Relaxed structures: Pm-3m NbIr3(100) on Fm-3m CdO(100)

4 cells of NbIr3(100) on 5 of CdO(100), with [001] along [01-3]; the film is strained by −4.3% and −4.3% in the plane and +3.1% along its normal. The learned potential PET-MAD placed the film on the substrate, for up to three pairs of terminations. DFT then relaxed up to 6 Å on each side of the interface, with the rest of the substrate held and the rest of the film rigid, and the same atoms of each slab alone.

The strained slab of Pm-3m NbIr3(100) alone (36 Ir and 12 Nb atoms), relaxed in r2SCAN+rVV10:
48
Lattice="3.3274 6.6548 0 -6.6548 3.3274 0 0 0 23.04" pbc="T T F"
Nb 0.831 2.494 6.465
Nb -2.497 4.158 6.465
Nb 2.495 5.822 6.465
Nb -0.833 7.485 6.465
Ir -1.665 1.663 6.611
Ir -4.992 3.326 6.611
Ir -0.001 4.99 6.611
Ir -3.328 6.654 6.611
Ir -0.001 0.831 8.544
Ir -3.328 2.494 8.544
Ir -0.833 3.326 8.544
Ir 1.663 4.158 8.544
Ir -4.16 4.99 8.544
Ir -1.665 5.822 8.544
Ir 0.831 6.654 8.544
Ir -2.496 8.317 8.544
Nb 0.831 2.494 10.546
Nb -2.496 4.158 10.546
Nb 2.495 5.822 10.546
Nb -0.833 7.485 10.546
Ir -1.665 1.663 10.576
Ir -4.992 3.326 10.576
Ir -0.001 4.99 10.576
Ir -3.328 6.654 10.576
Ir -0.002 0.831 12.566
Ir -3.329 2.494 12.566
Ir -0.832 3.326 12.566
Ir 1.662 4.158 12.566
Ir -4.16 4.99 12.566
Ir -1.665 5.822 12.566
Ir 0.831 6.654 12.566
Ir -2.496 8.317 12.566
Ir -1.664 1.663 14.572
Nb 0.832 2.494 14.618
Ir -4.991 3.326 14.572
Nb -2.496 4.157 14.618
Ir 0 4.99 14.572
Nb 2.495 5.821 14.618
Ir -3.327 6.654 14.572
Nb -0.832 7.485 14.618
Ir 0.002 0.83 16.505
Ir -3.325 2.494 16.505
Ir -0.829 3.325 16.507
Ir 1.666 4.157 16.505
Ir -4.156 4.989 16.507
Ir -1.662 5.821 16.505
Ir 0.835 6.653 16.507
Ir -2.493 8.316 16.507

The interface (50 Cd, 36 Ir, 12 Nb and 50 O atoms), relaxed in r2SCAN+rVV10:
148
Lattice="3.3274 6.6548 0 -6.6548 3.3274 0 0 0 48" pbc="T T F"
Cd -1.663 1.662 7.217
O -3.328 3.326 7.21
O 0 3.326 7.21
Cd -4.99 4.989 7.217
Cd -1.663 4.989 7.217
Cd 1.665 4.989 7.217
O -3.328 6.654 7.21
O 0 6.654 7.21
O 3.327 6.654 7.21
Cd -1.663 8.317 7.217
Cd -3.33 3.325 9.541
Cd -0.003 3.325 9.541
Cd -3.33 6.653 9.541
Cd -0.003 6.653 9.541
Cd 3.325 6.653 9.541
O -1.668 1.662 9.554
O -4.995 4.989 9.554
O -1.668 4.989 9.554
O 1.66 4.989 9.554
O -1.668 8.317 9.554
O 0 0 11.882
Cd -1.664 1.664 11.882
O -3.327 3.327 11.882
O 0 3.327 11.882
Cd -4.991 4.991 11.882
Cd -1.664 4.991 11.882
Cd 1.664 4.991 11.882
O -3.327 6.655 11.882
O 0 6.655 11.882
Cd -1.664 8.319 11.882
Cd 0 0 14.234
O -1.664 1.664 14.234
Cd -3.327 3.327 14.234
Cd 0 3.327 14.234
O -4.991 4.991 14.234
O -1.664 4.991 14.234
O 1.664 4.991 14.234
Cd -3.327 6.655 14.234
Cd 0 6.655 14.234
O -1.664 8.319 14.234
O 0 0 16.587
Cd -1.664 1.664 16.587
O -3.327 3.327 16.587
O 0 3.327 16.587
Cd -4.991 4.991 16.587
Cd -1.664 4.991 16.587
Cd 1.664 4.991 16.587
O -3.327 6.655 16.587
O 0 6.655 16.587
Cd -1.664 8.319 16.587
Cd 0 0 18.94
O -1.664 1.664 18.94
Cd -3.327 3.327 18.94
Cd 0 3.327 18.94
O -4.991 4.991 18.94
O -1.664 4.991 18.94
O 1.664 4.991 18.94
Cd -3.327 6.655 18.94
Cd 0 6.655 18.94
O -1.664 8.319 18.94
O 0 0 21.293
Cd -1.664 1.664 21.293
O -3.327 3.327 21.293
O 0 3.327 21.293
Cd -4.991 4.991 21.293
Cd -1.664 4.991 21.293
Cd 1.664 4.991 21.293
O -3.327 6.655 21.293
O 0 6.655 21.293
Cd -1.664 8.319 21.293
Cd 0 0 23.646
O -1.664 1.664 23.646
Cd -3.327 3.327 23.646
Cd 0 3.327 23.646
O -4.991 4.991 23.646
O -1.664 4.991 23.646
O 1.664 4.991 23.646
Cd -3.327 6.655 23.646
Cd 0 6.655 23.646
O -1.664 8.319 23.646
Cd -4.992 4.991 25.87
Cd -1.664 1.663 25.999
O -3.302 3.277 25.998
O -0.026 3.378 25.998
Cd -1.664 4.991 25.999
Cd 1.663 4.991 25.999
O 3.276 6.629 25.998
O -3.277 6.68 25.998
O -0.001 6.655 26.022
Cd -1.664 8.319 25.999
O -4.992 4.991 28.025
Cd 0.008 0.083 28.307
Cd -3.412 3.336 28.306
Cd 0.082 3.318 28.307
Cd -3.338 6.571 28.307
Cd -0.002 6.655 28.352
O -1.768 1.699 28.483
O -1.562 4.955 28.481
O 1.697 5.095 28.482
O -1.701 8.215 28.48
Ir -2.457 1.728 30.683
Ir -0.878 4.926 30.683
Ir 1.721 5.782 30.683
Ir -1.728 7.527 30.684
Ir 0.031 2.473 30.886
Ir -5.806 3.357 30.887
Ir -3.365 4.181 30.886
Ir -4.183 6.625 30.886
Nb -0.003 6.655 32.573
Nb -1.667 3.327 32.711
Nb -3.331 8.318 32.712
Ir -0.865 0.798 32.785
Ir -4.129 2.466 32.785
Ir 0.795 4.189 32.785
Nb -4.995 4.991 32.8
Ir -2.469 5.856 32.785
Ir -2.495 1.655 34.783
Ir -0.005 2.506 34.78
Ir -5.837 3.326 34.78
Ir -3.33 4.148 34.78
Ir -0.84 4.999 34.783
Ir 1.652 5.818 34.784
Ir -4.153 6.655 34.78
Ir -1.659 7.491 34.783
Ir -0.836 0.832 36.794
Ir -4.163 2.496 36.794
Nb -1.667 3.327 36.763
Ir 0.828 4.159 36.794
Nb -4.995 4.991 36.763
Ir -2.499 5.823 36.794
Nb -0.003 6.654 36.763
Nb -3.331 8.318 36.763
Ir -2.498 1.662 38.789
Ir -0.002 2.494 38.789
Ir -5.826 3.325 38.789
Ir -3.329 4.158 38.789
Ir -0.834 4.989 38.789
Ir 1.662 5.821 38.789
Ir -4.162 6.653 38.789
Ir -1.665 7.485 38.789
Ir -0.835 0.831 40.734
Ir -4.162 2.494 40.734
Ir 0.829 4.158 40.734
Ir -2.499 5.822 40.734
Nb -1.664 3.326 40.831
Nb -4.991 4.989 40.831
Nb 0 6.653 40.831
Nb -3.328 8.317 40.831

The strained slab of Pm-3m NbIr3(100) alone (36 Ir and 12 Nb atoms), relaxed in r2SCAN+rVV10:
48
Lattice="3.3274 6.6548 0 -6.6548 3.3274 0 0 0 23.04" pbc="T T F"
Ir -2.503 1.664 6.481
Ir -0.006 2.495 6.481
Ir -5.829 3.328 6.481
Ir -3.333 4.159 6.481
Ir -0.838 4.992 6.481
Ir 1.658 5.823 6.481
Ir -4.166 6.655 6.481
Ir -1.67 7.486 6.481
Nb -1.67 3.327 8.371
Nb -4.997 4.991 8.371
Nb -0.006 6.655 8.371
Nb -3.334 8.319 8.371
Ir -0.838 0.832 8.472
Ir -4.166 2.496 8.472
Ir 0.825 4.159 8.472
Ir -2.502 5.823 8.472
Ir -2.502 1.664 10.455
Ir -0.006 2.496 10.456
Ir -5.829 3.327 10.455
Ir -3.334 4.159 10.456
Ir -0.838 4.991 10.455
Ir 1.657 5.823 10.456
Ir -4.166 6.655 10.455
Ir -1.67 7.487 10.456
Nb -1.67 3.327 12.44
Nb -4.997 4.991 12.44
Nb -0.006 6.655 12.44
Nb -3.334 8.318 12.44
Ir -0.839 0.832 12.471
Ir -4.166 2.496 12.471
Ir 0.825 4.16 12.471
Ir -2.502 5.823 12.471
Ir -2.501 1.662 14.466
Ir -0.005 2.494 14.467
Ir -5.828 3.326 14.466
Ir -3.332 4.158 14.467
Ir -0.837 4.989 14.466
Ir 1.659 5.822 14.467
Ir -4.165 6.653 14.466
Ir -1.668 7.485 14.467
Ir -0.838 0.831 16.411
Ir -4.165 2.495 16.411
Ir 0.826 4.158 16.411
Ir -2.501 5.822 16.411
Nb -1.667 3.326 16.509
Nb -4.994 4.99 16.509
Nb -0.003 6.653 16.509
Nb -3.33 8.317 16.509
